Relaxed surfaces of PdCuO2 (Pmmm)

Miller indices refer to the conventional cell with roughly a = 2.9 Å, b = 3.0 Å, c = 5.3 Å. A slab's termination, or an adsorbate's site, needn't be the most stable one. Unless it was free, the lattice is the bulk crystal's, which may come from another functional.

A (101) slab (4 Cu, 8 O and 4 Pd atoms), relaxed in RPBE:
16
Lattice="3.1003 0 0 0 6.123 0 0 0 23.5401" pbc="T T F"
O 1.55 1.277 7.248
Pd 0 0.088 7.846
Cu 1.55 3.038 7.842
O 1.55 4.909 8.42
O 1.55 2.709 9.907
Cu 1.55 4.582 10.421
Pd 0 1.508 10.514
O 1.55 0.285 11.14
O 1.55 4.216 12.401
Pd 0 2.993 13.026
Cu 1.55 6.043 13.12
O 1.55 1.792 13.633
O 1.55 5.716 15.121
Cu 1.55 1.463 15.699
Pd 0 4.414 15.694
O 1.55 3.225 16.291

A (101) slab with CO added as an adsorbate (1 C, 8 Cu, 17 O and 8 Pd atoms, net moment 0.1 μB), relaxed in RPBE with the first 18 atoms held:
34
Lattice="-6.2006 0 0 -3.1003 -6.123 0 0 0 23.5401" pbc="T T F"
O -7.751 -4.846 5.998
O -4.65 -4.846 5.998
Pd -6.201 -6.035 6.596
Pd -3.1 -6.035 6.596
Cu -7.751 -3.085 6.592
Cu -4.65 -3.085 6.592
O -4.65 -1.214 7.17
O -1.55 -1.214 7.17
O -7.751 -3.414 8.657
O -4.65 -3.414 8.657
Cu -4.65 -1.541 9.171
Cu -1.55 -1.541 9.171
Pd -6.201 -4.616 9.264
Pd -3.1 -4.616 9.264
O -7.751 -5.838 9.89
O -4.65 -5.838 9.89
O -4.65 -1.907 11.151
O -1.55 -1.907 11.151
Pd -6.198 -3.141 11.779
Pd -3.095 -3.124 11.8
Cu -4.712 -0.049 11.81
Cu -1.531 -0.101 11.903
O -7.746 -4.312 12.412
O -4.645 -4.343 12.413
O -4.771 -0.445 13.682
O -1.465 -0.47 13.951
Cu -4.531 -4.704 14.447
Cu -7.699 -4.886 14.519
Pd -6.106 -1.775 14.465
Pd -3.069 -1.672 14.618
O -4.593 -2.943 15.045
O -7.238 -3.332 15.548
C -2.024 -2.576 16.054
O -2.309 -2.382 17.205

A (101) slab with CO added as an adsorbate (1 C, 8 Cu, 17 O and 8 Pd atoms, net moment 0.4 μB), relaxed in RPBE with the first 18 atoms held:
34
Lattice="-6.2006 0 0 -3.1003 -6.123 0 0 0 23.5401" pbc="T T F"
O -7.751 -4.846 5.998
O -4.65 -4.846 5.998
Pd -6.201 -6.035 6.596
Pd -3.1 -6.035 6.596
Cu -7.751 -3.085 6.592
Cu -4.65 -3.085 6.592
O -4.65 -1.214 7.17
O -1.55 -1.214 7.17
O -7.751 -3.414 8.657
O -4.65 -3.414 8.657
Cu -4.65 -1.541 9.171
Cu -1.55 -1.541 9.171
Pd -6.201 -4.616 9.264
Pd -3.1 -4.616 9.264
O -7.751 -5.838 9.89
O -4.65 -5.838 9.89
O -4.65 -1.907 11.151
O -1.55 -1.907 11.151
Pd -6.201 -3.125 11.791
Pd -3.101 -3.121 11.792
Cu -4.663 -0.064 11.855
Cu -1.539 -0.064 11.855
O -7.764 -4.318 12.431
O -4.638 -4.319 12.433
O -4.648 -0.424 13.809
O -1.559 -0.425 13.809
Pd -6.204 -1.675 14.415
Pd -3.104 -1.728 14.361
Cu -7.53 -4.662 14.476
Cu -4.878 -4.662 14.475
O -4.65 -2.841 15.036
O -1.558 -2.842 15.037
C -6.203 -5.003 15.937
O -6.204 -5.158 17.087

A (101) slab with CO2H added as an adsorbate (1 C, 8 Cu, 1 H, 18 O and 8 Pd atoms, net moment 1 μB), relaxed in RPBE with the first 18 atoms held:
36
Lattice="-6.2006 0 0 -3.1003 -6.123 0 0 0 23.5401" pbc="T T F"
O -7.751 -4.846 5.998
O -4.65 -4.846 5.998
Pd -6.201 -6.035 6.596
Pd -3.1 -6.035 6.596
Cu -7.751 -3.085 6.592
Cu -4.65 -3.085 6.592
O -4.65 -1.214 7.17
O -1.55 -1.214 7.17
O -7.751 -3.414 8.657
O -4.65 -3.414 8.657
Cu -4.65 -1.541 9.171
Cu -1.55 -1.541 9.171
Pd -6.201 -4.616 9.264
Pd -3.1 -4.616 9.264
O -7.751 -5.838 9.89
O -4.65 -5.838 9.89
O -4.65 -1.907 11.151
O -1.55 -1.907 11.151
Pd -6.201 -3.132 11.783
Pd -3.101 -3.133 11.782
Cu -4.652 -0.056 11.845
Cu -1.552 -0.083 11.883
O -7.751 -4.31 12.443
O -4.651 -4.332 12.401
O -4.655 -0.489 13.803
O -1.556 -0.433 13.924
Cu -7.75 -4.849 14.522
Cu -4.659 -4.658 14.476
Pd -6.195 -1.693 14.503
Pd -3.118 -1.694 14.501
O -4.657 -2.887 15.113
O -7.757 -3.08 15.42
C -7.755 -3.199 16.774
O -7.729 -4.269 17.357
O -1.586 -1.981 17.376
H -1.588 -2.153 18.335

A (101) slab with CO2H added as an adsorbate (1 C, 8 Cu, 1 H, 18 O and 8 Pd atoms, net moment 1.1 μB), relaxed in RPBE with the first 18 atoms held:
36
Lattice="-6.2006 0 0 -3.1003 -6.123 0 0 0 23.5401" pbc="T T F"
O -7.751 -4.846 5.998
O -4.65 -4.846 5.998
Pd -6.201 -6.035 6.596
Pd -3.1 -6.035 6.596
Cu -7.751 -3.085 6.592
Cu -4.65 -3.085 6.592
O -4.65 -1.214 7.17
O -1.55 -1.214 7.17
O -7.751 -3.414 8.657
O -4.65 -3.414 8.657
Cu -4.65 -1.541 9.171
Cu -1.55 -1.541 9.171
Pd -6.201 -4.616 9.264
Pd -3.1 -4.616 9.264
O -7.751 -5.838 9.89
O -4.65 -5.838 9.89
O -4.65 -1.907 11.151
O -1.55 -1.907 11.151
Pd -6.201 -3.128 11.785
Pd -3.1 -3.128 11.785
Cu -4.65 -0.061 11.844
Cu -1.55 -0.077 11.886
O -4.65 -4.324 12.402
O -7.751 -4.313 12.452
O -4.65 -0.474 13.811
O -1.55 -0.399 13.94
Cu -7.751 -4.797 14.482
Cu -4.65 -4.623 14.481
Pd -6.184 -1.657 14.526
Pd -3.117 -1.657 14.526
O -4.65 -2.858 15.135
O -1.55 -2.987 15.39
C -7.751 -3.331 16.722
O -7.751 -4.507 17.047
H -1.55 -1.469 17.151
O -1.55 -2.329 17.612

A (101) slab with CO2H added as an adsorbate (1 C, 8 Cu, 1 H, 18 O and 8 Pd atoms, net moment 0.8 μB), relaxed in RPBE with the first 18 atoms held:
36
Lattice="-6.2006 0 0 -3.1003 -6.123 0 0 0 23.5401" pbc="T T F"
O -7.751 -4.846 5.998
O -4.65 -4.846 5.998
Pd -6.201 -6.035 6.596
Pd -3.1 -6.035 6.596
Cu -7.751 -3.085 6.592
Cu -4.65 -3.085 6.592
O -4.65 -1.214 7.17
O -1.55 -1.214 7.17
O -7.751 -3.414 8.657
O -4.65 -3.414 8.657
Cu -4.65 -1.541 9.171
Cu -1.55 -1.541 9.171
Pd -6.201 -4.616 9.264
Pd -3.1 -4.616 9.264
O -7.751 -5.838 9.89
O -4.65 -5.838 9.89
O -4.65 -1.907 11.151
O -1.55 -1.907 11.151
Pd -6.197 -3.113 11.792
Pd -3.104 -3.113 11.793
Cu -4.65 -0.086 11.837
Cu -1.55 -0.068 11.895
O -7.751 -4.336 12.42
O -4.651 -4.306 12.417
O -4.649 -0.536 13.724
O -1.552 -0.338 13.957
Cu -7.749 -4.446 14.289
Cu -4.656 -4.53 14.472
Pd -6.201 -1.581 14.583
Pd -3.101 -1.585 14.583
O -4.654 -2.784 15.189
O -7.735 -4.438 16.202
O -1.548 -2.148 16.174
C -7.736 -3.304 16.754
O -7.723 -3.304 18.109
H -1.522 -2.368 18.384

A (101) slab (8 Cu, 16 O and 8 Pd atoms, net moment 0.1 μB), relaxed in RPBE with the first 18 atoms held:
32
Lattice="-6.2006 0 0 -3.1003 -6.123 0 0 0 23.5401" pbc="T T F"
O -7.751 -4.846 5.998
O -4.65 -4.846 5.998
Pd -6.201 -6.035 6.596
Pd -3.1 -6.035 6.596
Cu -7.751 -3.085 6.592
Cu -4.65 -3.085 6.592
O -4.65 -1.214 7.17
O -1.55 -1.214 7.17
O -7.751 -3.414 8.657
O -4.65 -3.414 8.657
Cu -4.65 -1.541 9.171
Cu -1.55 -1.541 9.171
Pd -6.201 -4.616 9.264
Pd -3.1 -4.616 9.264
O -7.751 -5.838 9.89
O -4.65 -5.838 9.89
O -4.65 -1.907 11.151
O -1.55 -1.907 11.151
Pd -6.201 -3.135 11.774
Pd -3.1 -3.135 11.774
Cu -4.65 -0.084 11.868
Cu -1.55 -0.084 11.869
O -7.751 -4.337 12.381
O -4.651 -4.336 12.379
O -4.651 -0.425 13.864
O -1.551 -0.425 13.865
Pd -6.201 -1.732 14.435
Pd -3.101 -1.733 14.435
Cu -7.75 -4.685 14.45
Cu -4.653 -4.684 14.454
O -4.651 -2.918 15.037
O -1.55 -2.919 15.034
